Relaxed surfaces of TbCu2In (Fm-3m)

Miller indices refer to the conventional cell with roughly a = 6.6 Å. A slab's termination, or an adsorbate's site, needn't be the most stable one. Unless it was free, the lattice is the bulk crystal's, which may come from another functional.

A (100) slab (20 Cu, 10 In and 10 Tb atoms), relaxed in r2SCAN with the first 16 atoms held:
40
Lattice="6.5928 0 0 0 6.5928 0 0 0 30.2138" pbc="T T F"
In 0 0 12.635
Tb 3.296 0 12.635
Tb 0 3.296 12.635
In 3.296 3.296 12.635
Cu 1.648 1.648 14.283
Cu 4.945 1.648 14.283
Cu 1.648 4.945 14.283
Cu 4.945 4.945 14.283
Tb 0 0 15.931
In 3.296 0 15.931
In 0 3.296 15.931
Tb 3.296 3.296 15.931
Cu 1.648 1.648 17.579
Cu 4.945 1.648 17.579
Cu 1.648 4.945 17.579
Cu 4.945 4.945 17.579
Cu 2.052 2.052 7.74
Cu 4.541 2.052 7.74
Cu 2.052 4.541 7.74
Cu 4.541 4.541 7.74
Tb 0 0 8.781
In 3.296 0 9.137
In 0 3.296 9.137
Tb 3.296 3.296 9.728
Cu 1.382 1.382 10.793
Cu 5.21 1.382 10.793
Cu 1.382 5.21 10.793
Cu 5.21 5.21 10.793
In 0 0 19.235
Tb 3.296 0 19.191
Tb 0 3.296 19.191
In 3.296 3.296 19.234
Cu 1.654 1.654 20.907
Cu 4.938 1.654 20.907
Cu 1.654 4.938 20.907
Cu 4.938 4.938 20.907
In 3.296 0 22.454
In 0 3.296 22.454
Tb 0 0 22.568
Tb 3.296 3.296 22.581

A (110) slab (14 Cu, 7 In and 7 Tb atoms), relaxed in r2SCAN:
28
Lattice="4.6618 0 0 0 6.5928 0 0 0 29.3654" pbc="T T F"
Tb 0 0 7.515
In 0 3.296 7.728
Cu 2.331 1.785 7.814
Cu 2.331 4.808 7.814
Cu 0 1.53 9.881
Cu 0 5.063 9.881
In 2.331 0 9.982
Tb 2.331 3.296 10.113
Tb 0 0 12.313
In 0 3.296 12.34
Cu 2.331 1.606 12.399
Cu 2.331 4.987 12.399
In 2.331 0 14.683
Cu 0 1.631 14.683
Tb 2.331 3.296 14.683
Cu 0 4.962 14.683
Cu 2.331 1.606 16.966
In 0 3.296 17.025
Cu 2.331 4.987 16.966
Tb 0 0 17.052
Tb 2.331 3.296 19.253
In 2.331 0 19.383
Cu 0 1.53 19.485
Cu 0 5.063 19.485
Cu 2.331 1.785 21.552
In 0 3.296 21.637
Cu 2.331 4.808 21.552
Tb 0 0 21.85

A (211) slab (16 Cu, 8 In and 8 Tb atoms), relaxed in r2SCAN:
32
Lattice="4.6618 0 0 0 11.419 0 0 0 24.8002" pbc="T T F"
In 0 5.669 7.679
Tb 0 11.289 7.737
Cu 0 2.928 7.907
Cu 0 8.47 8.027
Cu 2.331 4.299 8.086
In 2.331 1.746 8.848
Cu 2.331 10.094 8.835
Tb 2.331 7.267 8.983
Cu 0 1.098 10.307
Tb 0 3.951 10.381
In 0 9.517 10.464
Cu 0 6.777 10.585
Cu 2.331 2.748 11.572
Cu 2.331 8.424 11.588
Tb 2.331 11.345 11.571
In 2.331 5.667 11.865
In 0 1.945 12.935
Cu 0 4.865 13.228
Tb 0 7.687 13.229
Cu 0 10.608 13.212
Cu 2.331 0.836 14.215
In 2.331 9.514 14.336
Tb 2.331 3.662 14.419
Cu 2.331 6.515 14.493
Tb 0 0.346 15.818
In 0 5.866 15.952
Cu 0 8.938 15.966
Cu 0 3.314 16.714
Cu 2.331 10.562 16.773
Cu 2.331 4.685 16.893
In 2.331 1.943 17.121
Tb 2.331 7.742 17.064

A (111) slab (8 Cu, 4 In and 4 Tb atoms), relaxed in r2SCAN with the first 6 atoms held:
16
Lattice="4.6618 0 0 -2.3309 4.0372 0 0 0 29.6538" pbc="T T F"
In 2.331 1.346 12.448
Cu 0 0 13.4
Tb 0 2.691 14.351
Cu 2.331 1.346 15.303
In 0 0 16.254
Cu 0 2.691 17.206
Cu 0 0 7.882
Cu 2.331 1.346 8.458
In 0 2.691 8.608
Tb 0 0 10.486
Cu 0 2.691 11.521
Tb 2.331 1.346 18.176
Cu 0 0 19.131
In 0 2.691 20.075
Cu 2.331 1.346 21.071
Tb 0 0 21.923

A (221) slab (20 Cu, 10 In and 10 Tb atoms), relaxed in r2SCAN:
40
Lattice="4.6618 0 0 0 13.9854 0 0 0 26.368" pbc="T T F"
Cu 2.331 4.699 8.003
Tb 2.331 10.282 8.268
In 0 3.266 8.381
Cu 0 5.901 8.745
Cu 0 8.587 8.761
Cu 2.331 1.898 8.945
Tb 0 0.083 9.172
In 2.331 7.165 9.16
Cu 2.331 12.586 9.853
In 0 10.933 10.332
Tb 2.331 4.131 10.574
Cu 0 2.331 10.996
Cu 2.331 9.405 10.958
Tb 0 7.684 11.379
In 2.331 0.853 11.539
Cu 0 13.285 11.861
Cu 2.331 6.3 12.31
Tb 2.331 11.727 12.608
In 0 4.571 12.749
Cu 0 10.103 13.004
Cu 2.331 3.106 13.364
In 2.331 8.637 13.619
Tb 0 1.481 13.76
Cu 0 6.909 14.058
Cu 2.331 13.909 14.507
In 0 12.355 14.829
Tb 2.331 5.524 14.989
Cu 0 3.803 15.41
Cu 2.331 10.878 15.371
Tb 0 9.077 15.794
In 2.331 2.276 16.036
Cu 0 0.622 16.515
In 0 6.043 17.208
Tb 2.331 13.125 17.196
Cu 0 11.31 17.423
Cu 2.331 4.621 17.607
Cu 2.331 7.307 17.623
In 2.331 9.942 17.987
Tb 0 2.927 18.1
Cu 0 8.509 18.365

A (531) slab (40 Cu, 20 In and 20 Tb atoms), relaxed in r2SCAN:
80
Lattice="8.0745 0 0 2.6915 15.9231 0 0 0 26.5238" pbc="T T F"
Tb 2.724 15.861 7.805
Cu 2.577 1.324 8.262
In 5.445 1.874 8.256
Cu 3.076 8.566 8.28
In 6.925 9.866 8.36
Tb 2.858 3.98 8.461
Cu 8.421 2.692 8.63
Tb 4.173 11.419 8.747
Cu 9.53 10.463 8.775
Cu 5.501 4.615 9.243
Cu 8.822 8.087 9.202
In 8.086 5.458 9.313
In 9.487 13.253 9.311
Cu 6.822 12.385 9.425
Cu 2.722 6.535 9.619
Cu 4.082 14.151 9.622
Tb 6.738 15.237 9.681
Tb 5.513 7.471 9.803
Cu 6.707 0.156 10.146
Cu 3.885 2.233 10.506
In 1.319 0.987 10.556
In 2.846 9.117 10.795
Cu 5.457 10.138 10.934
Tb 6.793 2.932 10.964
Cu 1.502 3.8 10.97
Tb 8.204 10.766 11.2
Cu 2.838 11.828 11.23
In 3.955 4.855 11.503
In 5.361 12.759 11.676
Cu 7.995 13.646 11.683
Cu 6.536 5.681 11.798
Tb 1.224 6.659 12.046
Tb 2.633 14.527 12.183
Cu 5.448 15.397 12.312
Cu 4.076 7.353 12.499
In 5.342 0.454 12.619
In 6.656 8.388 12.871
Cu 8.089 1.352 12.987
Tb 2.695 2.274 13.122
Cu 9.447 9.211 13.213
Cu 5.356 3.3 13.31
Tb 4.034 10.237 13.402
Cu 6.714 11.159 13.537
In 8.147 4.123 13.653
In 9.461 12.057 13.904
Cu 2.653 5.158 14.025
Cu 3.972 13.038 14.212
Tb 6.787 13.907 14.341
Tb 5.504 5.852 14.478
Cu 8.268 6.83 14.725
Cu 9.5 14.788 14.841
In 4.059 15.675 14.848
In 2.773 7.656 15.021
Cu 3.891 0.683 15.294
Tb 6.599 1.745 15.324
Cu 1.272 2.373 15.59
Cu 5.227 8.711 15.554
Tb 8.01 9.579 15.559
In 3.883 3.394 15.729
Cu 2.844 10.278 16.017
In 5.41 11.524 15.967
Cu 8.096 12.355 16.378
Tb 1.216 5.04 16.721
Tb 2.682 13.197 16.843
Cu 4.006 5.976 16.905
Cu 5.338 14.283 16.902
Cu 7.981 0.126 17.099
In 6.717 7.053 17.211
In 8.007 15.181 17.213
Cu 5.981 4.424 17.322
Cu 9.302 7.896 17.281
Cu 5.273 2.048 17.749
Tb 2.555 1.092 17.777
Cu 6.382 9.819 17.894
Tb 3.871 8.531 18.063
In 7.878 2.645 18.164
Cu 3.653 3.945 18.244
In 9.359 10.637 18.268
Cu 4.152 11.187 18.261
Tb 6.697 12.574 18.719

A (331) slab (14 Cu, 7 In and 7 Tb atoms), relaxed in r2SCAN with the first 10 atoms held:
28
Lattice="4.6618 0 0 2.3309 10.1602 0 0 0 25.5893" pbc="T T F"
In 2.331 0.535 11.093
Cu 2.331 9.091 11.471
Tb 4.662 7.486 11.849
Cu 2.331 5.882 12.227
In 4.662 4.278 12.606
Cu 2.331 2.674 12.984
Tb 4.662 1.069 13.362
Cu 4.662 9.625 13.74
In 2.331 8.021 14.118
Cu 4.662 6.417 14.496
Cu 2.332 4.842 7.958
In 4.662 3.291 8.188
Cu 2.33 1.815 8.588
Tb 4.661 0.061 8.766
Cu 4.662 5.871 8.887
Cu 4.661 8.509 9.28
In 2.331 7.054 9.546
Tb 2.331 3.878 10.384
Cu 4.662 2.114 10.727
Tb 2.331 4.788 14.826
Cu 4.661 3.193 15.204
In 2.33 1.574 15.652
Cu 2.331 10.111 16.018
Tb 4.661 8.563 16.463
Cu 2.33 6.778 16.73
In 4.662 5.319 17.092
Cu 2.332 3.907 17.462
Tb 4.661 2.162 17.779

A (331) slab (28 Cu, 14 In and 14 Tb atoms), relaxed in r2SCAN with the first 22 atoms held:
56
Lattice="4.6618 0 0 0 20.3203 0 0 0 25.9674" pbc="T T F"
Cu 2.331 5.882 11.093
Cu 0 16.042 11.093
In 0 4.278 11.471
In 2.331 14.438 11.471
Cu 2.331 2.674 11.849
Cu 0 12.834 11.849
Tb 0 1.069 12.227
Tb 2.331 11.23 12.227
Cu 0 9.625 12.606
Cu 2.331 19.786 12.606
In 2.331 8.021 12.984
In 0 18.181 12.984
Cu 0 6.417 13.362
Cu 2.331 16.577 13.362
Tb 2.331 4.813 13.74
Tb 0 14.973 13.74
Cu 0 3.208 14.118
Cu 2.331 13.369 14.118
In 2.331 1.604 14.496
In 0 11.764 14.496
Cu 0 0 14.874
Cu 2.331 10.16 14.874
Tb 0 20.278 7.85
Cu 2.331 18.483 8.085
Cu 0 8.578 8.34
In 0 17.138 8.485
In 2.331 7.006 8.567
Cu 2.331 15.718 8.825
Cu 0 5.527 8.955
Tb 2.331 3.746 9.13
Tb 0 13.948 9.143
Cu 2.331 9.572 9.32
Cu 0 2.205 9.568
Cu 2.331 12.245 9.667
In 2.331 0.579 9.944
In 0 10.779 9.941
Cu 0 19.261 10.415
Tb 2.331 17.682 10.747
Tb 0 7.602 10.759
Tb 0 8.44 15.208
Tb 2.331 18.681 15.22
Cu 0 17.102 15.552
In 0 5.263 16.026
In 2.331 15.464 16.023
Cu 2.331 3.797 16.3
Cu 0 13.837 16.4
Cu 2.331 6.47 16.647
Tb 0 2.094 16.824
Tb 2.331 12.296 16.838
Cu 0 10.515 17.013
Cu 2.331 0.324 17.142
In 2.331 9.037 17.4
In 0 19.225 17.482
Cu 0 7.464 17.628
Cu 2.331 17.88 17.882
Tb 0 16.085 18.117

A (210) slab (28 Cu, 14 In and 14 Tb atoms), relaxed in r2SCAN:
56
Lattice="6.5928 0 0 0 14.7419 0 0 0 25.6993" pbc="T T F"
Cu 1.243 1.672 8.095
Cu 5.349 1.672 8.095
Tb 0 14.006 8.193
Tb 3.296 7.368 8.349
In 3.296 14.652 8.382
In 0 7.038 8.543
Cu 2.011 12.299 9.194
Cu 4.581 12.299 9.194
Cu 1.935 5.251 9.488
Cu 4.658 5.251 9.488
Tb 0 10.163 9.58
Tb 3.296 2.789 9.808
In 0 3.273 9.798
In 3.296 10.084 9.829
Cu 1.352 0.684 10.423
Cu 5.241 0.684 10.423
Cu 1.638 8.002 10.58
Cu 4.955 8.002 10.58
In 0 13.202 11.308
Tb 3.296 13.37 11.394
Tb 0 5.866 11.589
In 3.296 5.972 11.652
Cu 1.589 10.984 11.833
Cu 5.004 10.984 11.833
Cu 1.738 3.639 12.005
Cu 4.854 3.639 12.005
Tb 0 1.474 12.85
In 3.296 1.474 12.85
In 0 8.845 12.85
Tb 3.296 8.845 12.85
Cu 1.738 14.052 13.695
Cu 4.854 14.052 13.695
Cu 1.589 6.706 13.866
Cu 5.004 6.706 13.866
In 3.296 11.718 14.047
Tb 0 11.825 14.11
Tb 3.296 4.321 14.305
In 0 4.488 14.391
Cu 1.638 9.688 15.119
Cu 4.955 9.688 15.119
Cu 1.352 2.265 15.277
Cu 5.241 2.265 15.277
Tb 3.296 0.159 15.891
In 3.296 7.607 15.87
In 0 14.418 15.901
Tb 0 7.527 16.12
Cu 1.935 12.439 16.211
Cu 4.658 12.439 16.211
Cu 2.011 5.391 16.506
Cu 4.581 5.391 16.506
In 0 10.653 17.156
In 3.296 3.038 17.318
Tb 3.296 10.323 17.35
Tb 0 3.684 17.507
Cu 1.243 1.277 17.604
Cu 5.349 1.277 17.604

A (311) slab (28 Cu, 14 In and 14 Tb atoms), relaxed in r2SCAN:
56
Lattice="4.6618 0 0 0 15.4614 0 0 0 29.2946" pbc="T T F"
Tb 0 0.05 7.876
Cu 2.331 6.198 8.355
Cu 0 12.707 8.483
In 0 9.868 8.609
In 2.331 2.031 8.705
Cu 0 7.211 8.965
Cu 2.331 14.412 9.102
Cu 2.331 8.508 9.172
Tb 0 4.323 9.427
Tb 2.331 11.645 9.628
Cu 0 1.624 10.198
In 0 14.053 10.752
In 2.331 6.266 10.862
Cu 2.331 3.453 11.071
Cu 0 11.286 11.256
Tb 0 8.459 11.54
Tb 2.331 0.623 11.622
Cu 2.331 13.212 12.044
Cu 0 5.568 12.135
In 0 2.818 12.649
In 2.331 10.53 12.73
Cu 0 0.033 13.163
Cu 2.331 7.761 13.181
Tb 2.331 4.882 13.647
Tb 0 12.645 13.68
Cu 2.331 2.058 14.085
Cu 0 9.782 14.118
In 0 7.028 14.647
In 2.331 14.759 14.647
Cu 0 4.273 15.176
Cu 2.331 11.998 15.209
Tb 0 1.41 15.615
Tb 2.331 9.174 15.648
Cu 2.331 6.295 16.114
Cu 0 14.023 16.132
In 2.331 3.526 16.565
In 0 11.238 16.646
Cu 0 8.488 17.16
Cu 2.331 0.844 17.251
Tb 2.331 13.433 17.673
Tb 0 5.597 17.754
Cu 0 2.77 18.039
Cu 2.331 10.603 18.224
In 2.331 7.79 18.433
In 0 0.003 18.542
Cu 0 12.432 19.096
Tb 2.331 2.411 19.667
Tb 0 9.732 19.868
Cu 2.331 5.548 20.123
Cu 2.331 15.106 20.193
Cu 0 6.845 20.329
In 2.331 12.025 20.59
In 0 4.188 20.686
Cu 0 1.349 20.812
Cu 2.331 7.858 20.94
Tb 0 14.006 21.419

A (531) slab (20 Cu, 10 In and 10 Tb atoms), relaxed in r2SCAN with the first 16 atoms held:
40
Lattice="8.0745 0 0 -1.3457 7.9615 0 0 0 26.2452" pbc="T T F"
Tb 4.037 6.142 11.033
Cu 4.037 0.682 11.312
In 2.691 3.185 11.59
Cu 1.346 5.687 11.869
Tb 1.346 0.227 12.148
Cu 0 2.73 12.426
In 6.729 5.232 12.705
Cu 5.383 7.734 12.983
Tb 5.383 2.275 13.262
Cu 4.037 4.777 13.541
In 2.691 7.279 13.819
Cu 2.691 1.82 14.098
Tb 1.346 4.322 14.376
Cu 0 6.824 14.655
In 0 1.365 14.933
Cu 6.729 3.867 15.212
Tb 6.684 7.915 7.785
Cu 6.529 2.343 8.334
In 5.575 4.948 8.284
Cu 3.039 5.468 8.484
Cu 3.974 7.841 8.632
Tb 3.796 2.313 8.767
In 1.325 7.227 9.35
Cu 1.195 1.569 9.609
Tb 0.201 4.178 9.745
Cu 6.783 6.572 10.202
In 6.735 1.111 10.61
Cu 5.538 3.601 10.724
Tb 5.287 6.328 15.504
Cu 5.448 0.967 15.739
In 4.047 3.352 15.959
Tb 2.762 0.275 16.65
Cu 1.517 2.96 16.936
In -0.078 5.415 17.138
Cu 2.683 5.35 17.228
Cu 6.697 7.899 17.269
Tb 6.813 2.48 17.76
Cu 5.145 4.98 17.874
In 4.081 7.568 18.218
Cu 4.063 2.128 18.271

A (310) slab (20 Cu, 10 In and 10 Tb atoms), relaxed in r2SCAN with the first 12 atoms held:
40
Lattice="6.5928 0 0 0 10.4241 0 0 0 25.8041" pbc="T T F"
Cu 1.648 4.17 11.86
Cu 4.945 4.17 11.86
In 0 9.382 11.86
Tb 3.296 9.382 11.86
Tb 0 2.085 12.902
In 3.296 2.085 12.902
Cu 1.648 7.297 12.902
Cu 4.945 7.297 12.902
Cu 1.648 0 13.944
Cu 4.945 0 13.944
In 0 5.212 13.944
Tb 3.296 5.212 13.944
Cu 1.241 1.583 8.271
Cu 5.351 1.583 8.271
Cu 1.304 5.619 8.707
Cu 5.289 5.619 8.707
Tb 0 9.57 8.704
In 3.296 10.326 8.691
Cu 2.107 7.873 9.291
Cu 4.486 7.873 9.291
Tb 3.296 3.114 9.701
In 0 3.39 9.736
Cu 1.478 1.023 10.689
Cu 5.115 1.023 10.689
In 3.296 6.119 10.895
Tb 0 6.397 10.862
Tb 0 8.344 14.916
In 3.296 8.324 14.946
Cu 1.582 3.128 15.051
Cu 5.011 3.128 15.051
Cu 1.628 6.236 16.039
Cu 4.965 6.236 16.039
In 0 0.984 16.055
Tb 3.296 1.091 16.12
Cu 1.685 9.253 16.947
Cu 4.908 9.253 16.947
In 3.296 4.186 17.02
Tb 0 4.179 17.172
In 0 7.306 18.023
Tb 3.296 7.164 18.099
